Relaxed structures: amorphous Zr50Ti33Bi17 oxide

A learned potential made each cell by melting and quenching, and DFT then relaxed it at 0 K.

A cell of the glass, with its volume free (Bi6O65Ti11Zr17), relaxed in r2SCAN+rVV10:
99
Lattice="10.7798 0 0 0 10.7798 0 0 0 10.7798" pbc="T T T"
O 8.918 9.764 0.041
O 7.806 6.619 0.312
Ti 5.795 7.073 0.308
O 2.071 9.474 0.3
O 3.052 1.551 0.422
Zr 5.215 1.888 0.388
O 5.057 10.504 0.624
O 2.092 6.476 0.717
Zr 0.064 9.585 0.951
Zr 7.134 10.06 1.01
O 0.292 0.883 1.142
O 7.146 1.312 1.11
O 8.28 4.145 1.166
Ti 1.393 2.271 1.317
O 4.872 5.969 1.372
O 0.351 3.77 1.458
Bi 9.633 5.842 1.542
O 2.825 4.084 1.696
Zr 3.604 9.323 1.692
O 5.85 8.365 1.866
O 9.86 8.273 2.144
O 5.014 2.438 2.248
Ti 3.104 5.862 2.163
Bi 8.753 2.302 2.257
O 1.555 9.28 2.704
O 3.439 7.638 2.852
O 7.603 10.14 2.944
O 2.01 1.963 3.109
O 3.769 10.64 3.231
O 1.405 5.996 3.322
O 10.385 0.005 3.493
Zr 3.679 3.111 3.482
O 9.063 5.225 3.454
Bi 5.823 7.148 3.79
Zr 9.146 9.215 3.81
Zr 1.49 0.197 4.007
O 3.902 5.076 4.044
Ti 1.579 7.816 4.008
O 7.703 2.212 4.086
O 7.837 7.689 4.328
Bi 5.575 0.129 4.49
Zr 10.65 5.288 4.598
O 10.664 7.527 4.686
O 0.035 3.294 4.78
O 5.051 2.459 4.949
O 5.139 8.74 5.005
O 2.763 7.183 5.308
O 1.754 9.394 5.309
O 2.765 3.138 5.545
Bi 6.964 3.368 5.642
O 0.814 0.982 5.831
O 9.137 9.401 5.846
Zr 3.227 5.304 6.04
O 3.973 0.144 6.068
Ti 0.982 2.775 6.207
O 9.391 5.544 6.194
O 6.602 6.401 6.311
Zr 8.511 7.413 6.286
O 1.247 5.074 6.399
Zr 3.505 8.793 6.435
O 6.475 1.515 6.8
Zr 4.162 2.012 6.915
O 4.648 4.142 7.127
Bi 0.11 9.913 7.123
O 4.084 6.784 7.279
O 10.598 3.266 7.682
O 2.301 2.054 7.76
Ti 5.873 7.112 7.77
O 10.079 7.683 7.765
O 5.136 8.938 7.822
O 9.195 0.905 7.901
O 7.529 8.237 7.882
O 2.109 8.755 7.945
Zr 10.493 5.545 7.987
O 7.299 3.436 8.21
Ti 7.538 1.545 8.374
O 8.541 5.979 8.698
O 1.449 6.081 8.949
O 4.572 2.31 8.993
O 3.649 10.699 9.024
Ti 10.346 2.026 9.053
Ti 4.905 4.18 9.052
O 0.68 0.423 9.172
O 5.87 6 9.306
O 6.48 0.429 9.426
Ti 2.38 1.201 9.421
Ti 5.157 9.79 9.438
Zr 8.678 7.95 9.558
O 3.36 4.547 9.735
Zr 2.079 7.88 9.73
O 8.798 2.371 9.901
Zr 7.954 4.413 9.933
O 10.255 4.726 9.897
O 1.193 2.692 10.067
O 0.013 8.12 10.24
O 6.662 8.658 10.189
O 4.191 8.13 10.412
O 6.045 3.673 10.52
Zr 1.489 4.722 10.55

A cell of the glass, with its volume free (Bi6O65Ti11Zr17), relaxed in r2SCAN+rVV10:
99
Lattice="10.7837 0 0 0 10.7837 0 0 0 10.7837" pbc="T T T"
O 9.171 7.243 0.006
O 5.109 8.065 0.003
O 4.257 4.382 0.166
Ti 8.103 5.834 0.291
O 0.679 6.079 0.733
Ti 1.657 7.694 0.679
O 7.106 10.114 0.836
O 4.029 1.923 1.114
Zr 2.407 4.912 1.117
O 6.307 5.398 1.13
O 0.466 9.022 1.125
Ti 5.696 8.969 1.327
O 4.271 10.235 1.285
O 7.041 2.517 1.542
O 7.175 7.673 1.684
Bi 9.113 2.617 1.828
Zr 5.363 3.626 1.82
Bi 8.927 9.005 1.879
O 8.773 5.202 2.076
O 2.58 7.018 2.134
Zr 3.588 0.809 2.729
O 3.615 4.382 2.694
O 1.103 4.468 2.826
O 9.623 0.618 2.905
Zr 7.239 6.224 3.105
O 5.014 8.316 3.088
O 2.253 9.959 3.16
O 1.803 1.777 3.298
O 9.245 7.292 3.364
O 7.589 9.823 3.626
O 6.338 4.477 3.667
Zr 10.236 5.313 3.673
O 9.229 3.434 3.816
Zr 0.628 0.257 3.889
O 4.289 2.373 4.047
Bi 3.028 8.087 3.964
O 4.966 10.781 3.987
Zr 2.437 3.672 4.289
O 7.176 1.834 4.432
Ti 6.055 9.232 4.476
O 6.959 7.564 4.642
Zr 8.484 0.36 4.964
O 8.467 5.562 4.99
O 9.927 9.578 4.974
Ti 5.447 1.462 5.191
O 10.361 1.495 5.239
Zr 7.66 3.699 5.182
O 0.109 6.737 5.154
O 2.964 5.446 5.266
O 0.575 4.318 5.381
Zr 9.002 7.577 5.53
O 1.419 10.466 5.733
O 4.881 8.632 5.882
O 6.622 10.523 5.918
O 2.136 2.48 6.061
Ti 1.552 6.104 6.239
O 5.946 3.095 6.26
Ti 0.14 2.807 6.457
O 2.196 7.802 6.493
Bi 5.515 6.507 6.604
O 4.487 0.878 6.683
O 8.959 3.228 6.777
Ti 10.522 10.137 6.867
O 8.954 0.198 6.985
O 7.473 7.324 7.05
Zr 2.43 0.689 7.166
O 9.811 8.455 7.236
Zr 5.415 9.76 7.595
O 0.509 1.347 7.69
O 1.758 5.867 8.035
O 9.57 6.077 8.243
Bi 5.158 2.955 8.299
O 0.177 3.708 8.283
O 5.127 5.086 8.32
O 4.663 7.63 8.258
O 1.079 9.818 8.252
O 3.494 9.955 8.253
Zr 2.499 8.004 8.505
O 7.075 9.366 8.682
Ti 8.951 3.38 8.764
Zr 8.566 7.812 8.825
O 7.205 2.926 8.947
O 2.736 1.753 8.998
O 5.359 0.462 9.355
Ti 0.892 2.264 9.508
Zr 0.243 5.611 9.475
O 7.09 6.431 9.632
O 0.704 7.719 9.583
O 9.701 2.011 9.701
Bi 7.625 0.362 9.816
O 9.464 9.709 9.825
Zr 5.042 6.133 10.095
Ti 0.476 9.79 10.116
Zr 3.568 0.246 10.285
O 9.178 4.528 10.278
O 2.95 6.531 10.329
O 2.495 9.193 10.384
O 1.119 0.683 10.613
O 1.316 3.719 10.568

A cell of the glass, with its volume free (Bi6O65Ti11Zr17), relaxed in r2SCAN+rVV10:
99
Lattice="10.8696 0 0 0 10.8696 0 0 0 10.8696" pbc="T T T"
O 1.895 1.162 0.055
Ti 9.579 4.633 0.119
Ti 6.432 4.754 0.141
O 8.466 8.19 0.087
O 2.566 3.547 0.719
Ti 1.576 10.396 0.715
O 5.856 8.76 0.909
O 0.426 5.036 1.008
Zr 4.001 7.994 1.032
Zr 0.829 2.667 1.234
O 8.272 5.544 1.181
O 6.594 0.714 1.326
O 5.427 6.223 1.307
O 0.167 7.86 1.418
Bi 8.736 0.885 1.595
O 9.486 3.137 1.669
Zr 7.257 7.491 1.731
O 6.398 3.8 1.843
O 2.651 6.542 1.78
O 4.154 1.853 1.934
O 0.59 0.628 2.01
O 2.853 9.504 2.123
Bi 4.237 4.724 2.556
Zr 0.725 6.448 2.807
O 8.309 8.773 2.809
Zr 8.17 4.249 2.97
Zr 5.692 1.639 3.084
O 7.785 2.038 3.274
O 1.013 2.741 3.319
O 7.18 6.128 3.336
O 10.113 5.191 3.387
O 5.252 8.289 3.559
O 9.686 0.2 3.772
Ti 0.548 0.893 3.919
Zr 3.669 9.588 3.916
O 0.213 8.001 4.107
O 5.094 3.306 4.163
O 4.812 0.264 4.333
O 4.393 5.994 4.276
O 1.706 5.448 4.438
Ti 8.647 9.106 4.591
O 1.695 10.498 4.579
Ti 6.083 6.948 4.694
O 8.869 3.59 4.918
Zr 0.192 3.977 4.876
O 7.526 10.461 5.018
Zr 8.652 1.376 5.2
O 7.698 7.787 5.308
O 2.883 8.336 5.259
O 10.68 1.849 5.377
O 6.637 5.043 5.497
O 6.651 1.912 5.623
Ti 0.905 8.841 5.553
Zr 3.093 6.374 5.838
Ti 5.635 3.541 5.937
O 10.039 9.559 5.993
O 10.33 5.205 6.349
O 5.228 7.149 6.365
O 1.506 3.334 6.475
Bi 5.738 0.179 6.571
O 4.311 1.914 6.605
Zr 8.307 4.718 6.644
O 1.067 7.261 6.564
O 4.103 4.564 6.658
Ti 3.139 3.109 7.193
O 8.606 0.752 7.25
O 6.808 3.588 7.541
O 1.226 9.678 7.487
O 8.533 6.39 7.705
O 9.345 3.274 7.786
O 3.189 6.894 7.837
Zr 10.672 6.504 7.934
Zr 10.126 10.345 7.975
O 4.373 9.274 8.246
Zr 0.406 2.954 8.356
Zr 5.177 7.412 8.373
O 0.274 1.038 8.488
O 6.096 1.156 8.608
O 6.932 8.673 8.567
O 0.869 4.988 8.671
O 9.738 8.417 8.678
Zr 2.486 8.689 8.693
Zr 7.856 2.174 8.753
O 2.595 2.94 8.89
Ti 8.05 7.415 9.228
O 1.06 7.423 9.644
O 6.606 6.309 9.674
O 8.388 0.547 10.009
O 9.681 6.163 9.96
O 3.951 7.261 10.069
O 7.901 3.722 10.229
Bi 6.423 10.421 10.213
O 10.638 3.091 10.316
O 4.979 4.047 10.351
Bi 2.211 5.484 10.377
O 0.149 9.896 10.502
O 2.888 9.491 10.58
Bi 3.924 2.1 10.662
Ti 10.419 8.142 10.679

A cell of the glass, with its volume free (Bi6O65Ti11Zr17), relaxed in r2SCAN+rVV10:
99
Lattice="10.7944 0 0 0 10.7944 0 0 0 10.7944" pbc="T T T"
O 2.408 4.05 0.148
O 1.958 6.947 0.175
Zr 0.454 8.483 0.314
O 4.646 7.197 0.385
Zr 1.815 0.787 0.479
O 9.217 7.516 0.616
O 6.615 10.032 0.76
Ti 6.971 0.915 1.021
Bi 7.946 5.781 1.019
Zr 3.477 5.713 1.077
O 5.135 4.196 1.194
O 3.51 1.727 1.335
Bi 0.465 3.735 1.283
O 2.07 9.719 1.315
O 10.141 10.057 1.476
Zr 8.146 9.026 1.745
O 6.875 7.297 2.067
O 1.111 1.608 2.338
O 0.734 7.842 2.268
O 1.897 5.171 2.394
O 8.176 0.391 2.49
O 6.228 1.887 2.574
O 9.712 5.371 2.643
Ti 5.706 3.613 2.788
Zr 10.209 0.597 3.045
Ti 2.092 8.937 3.024
O 9.559 2.629 3.081
O 4.304 6.035 3.072
O 3.875 9.01 3.126
O 9.126 8.181 3.364
Bi 3.215 1.383 3.48
O 7.244 4.434 3.542
Zr 5.399 7.735 3.533
O 6.78 9.407 3.453
O 4.087 3.401 3.586
Zr 10.703 6.876 3.832
Ti 9.06 4.102 3.927
O 1.178 10.284 4.004
Ti 6.858 0.401 4.093
Zr 2.668 4.82 4.22
O 1.947 7.285 4.348
O 5.174 0.874 4.647
O 0.541 4.911 4.703
O 9.318 10.709 4.809
O 6.732 7.364 5.104
O 2.302 2.903 5.167
O 9.201 6.173 5.193
Zr 8.479 8.709 5.227
O 7.507 1.745 5.271
O 4.414 8.197 5.599
O 10.472 8.472 5.566
O 10.778 1.68 5.761
O 9.073 3.653 5.8
O 6.962 10.1 5.806
O 3.477 5.498 5.9
Zr 0.469 10.325 6.065
O 5.569 3.69 6.163
Bi 7.226 5.46 6.174
Zr 2.667 7.411 6.313
Ti 9.047 1.612 6.409
Ti 10.459 5.221 6.368
Zr 5.707 1.636 6.544
Ti 1.568 2.606 6.809
O 0.904 6.399 6.886
Zr 5.864 8.738 6.881
O 1.955 9.194 6.891
O 1.864 0.864 7.246
O 4.747 10.711 7.185
O 7.938 8.153 7.261
O 9.791 10.774 7.42
O 0.238 3.883 7.577
Zr 4.409 4.66 7.57
O 5.739 6.324 7.568
O 7.268 1.219 7.719
O 2.767 3.511 7.885
O 9.136 5.661 7.851
O 3.271 6.82 8.235
O 9.299 2.262 8.328
O 5.269 2.723 8.466
Bi 3.143 10.235 8.5
Ti 9.441 4.089 8.84
O 5.264 8.647 8.807
Zr 8.785 7.694 9.039
Bi 1.491 5.86 9.125
Ti 7.092 2.277 9.232
O 7.624 3.989 9.309
O 0.013 7.543 9.27
Zr 9.874 0.474 9.459
Ti 5.263 6.952 9.517
O 3.036 1.315 9.707
O 4.456 5.019 9.672
O 8.922 9.522 9.813
O 7.136 6.781 9.918
O 0.847 10.204 9.877
Zr 4.109 2.922 10.331
O 10.089 4.743 10.369
O 8.26 1.351 10.539
O 0.224 1.863 10.588
O 5.89 1.924 10.681

A cell of the glass, with its volume free (Bi6O65Ti11Zr17), relaxed in r2SCAN+rVV10:
99
Lattice="10.7012 0 0 0 10.7012 0 0 0 10.7012" pbc="T T T"
Zr 2.398 9.36 0.094
Zr 8.334 7.939 0.206
O 3.142 7.177 0.273
O 1.062 2.389 0.429
O 4.803 2.619 0.352
O 5.392 5.666 0.531
O 0.683 10.347 0.46
O 4.419 9.439 0.576
O 9.938 4.357 1.006
O 8.698 9.79 1.074
O 10.224 7.704 1.193
O 6.39 8.009 1.249
O 6.44 0.459 1.344
O 9.323 1.535 1.337
Ti 3.125 5.558 1.444
O 8.214 6.287 1.52
O 1.464 5.825 1.793
Zr 0.073 2.718 2.117
O 2.271 9.311 2.243
Zr 6.379 6.057 2.346
O 4.172 0.698 2.389
O 3.313 3.812 2.378
Zr 10.168 6.009 2.373
Bi 0.072 9.351 2.433
Zr 5.46 9.555 2.393
Ti 4.808 2.488 2.502
Zr 7.999 0.777 2.728
O 4.25 6.505 2.666
O 5.997 4.163 2.85
O 1.411 1.821 3.356
O 6.557 1.925 3.499
O 0.286 4.324 3.517
O 7.105 9.708 3.491
O 9.256 2.485 3.854
O 0.087 7.448 3.852
Bi 2.768 0.012 3.983
O 8.774 5.573 3.983
O 4.469 9.132 4.049
O 6.289 7.016 4.141
O 9.267 10.623 4.122
O 4.314 2.498 4.269
Bi 2.397 3.678 4.433
Zr 4.063 7.173 4.581
O 2.312 6.058 4.721
Bi 8.16 8.15 4.696
Zr 6.235 3.513 4.823
Ti 9.632 4.293 4.94
Ti 9.789 1.285 5.263
O 4.746 4.875 5.386
O 2.44 8.499 5.352
Ti 1.026 7.184 5.508
O 0.582 0.265 5.705
O 7.992 3.876 5.88
O 0.153 2.825 6.082
O 10.666 5.374 6.126
O 5.986 2.202 6.377
O 10.118 8.153 6.378
O 2.952 1.526 6.47
O 8.557 1.275 6.568
O 4.346 7.133 6.643
O 7.207 8.12 6.651
O 4.708 10.262 7.095
Ti 1.281 0.996 7.215
Ti 4.282 5.236 7.166
Ti 3.475 8.879 7.173
Ti 4.59 1.569 7.307
O 2.46 4.923 7.356
O 1.621 7.359 7.42
Ti 0.618 4.133 7.531
O 2.024 9.968 7.598
Bi 7.827 6.244 7.682
Zr 7.687 2.685 7.848
O 6.179 4.629 7.761
Bi 7.251 10.026 7.857
Zr 0.225 8.894 8.051
O 9.454 3.783 8.204
O 1.403 2.582 8.345
O 4.141 3.172 8.373
O 0.035 0.266 8.482
O 5.937 1.419 8.724
O 4.381 5.991 8.909
O 3.635 8.47 8.948
O 8.344 1.335 9.221
O 0.616 5.038 9.199
Zr 2.212 6.377 9.198
O 9.059 9.141 9.191
O 6.89 7.128 9.354
O 9.184 6.345 9.627
O 6.22 9.556 9.634
O 1.103 8.096 9.732
O 7.525 3.97 9.842
Zr 5.45 4.25 9.813
O 3.203 0.622 9.972
Zr 2.605 2.643 10.006
Ti 9.389 4.617 9.959
Zr 5.123 7.666 10.2
Zr 9.627 0.315 10.307
Zr 5.239 0.546 10.446
O 3.016 4.599 10.45
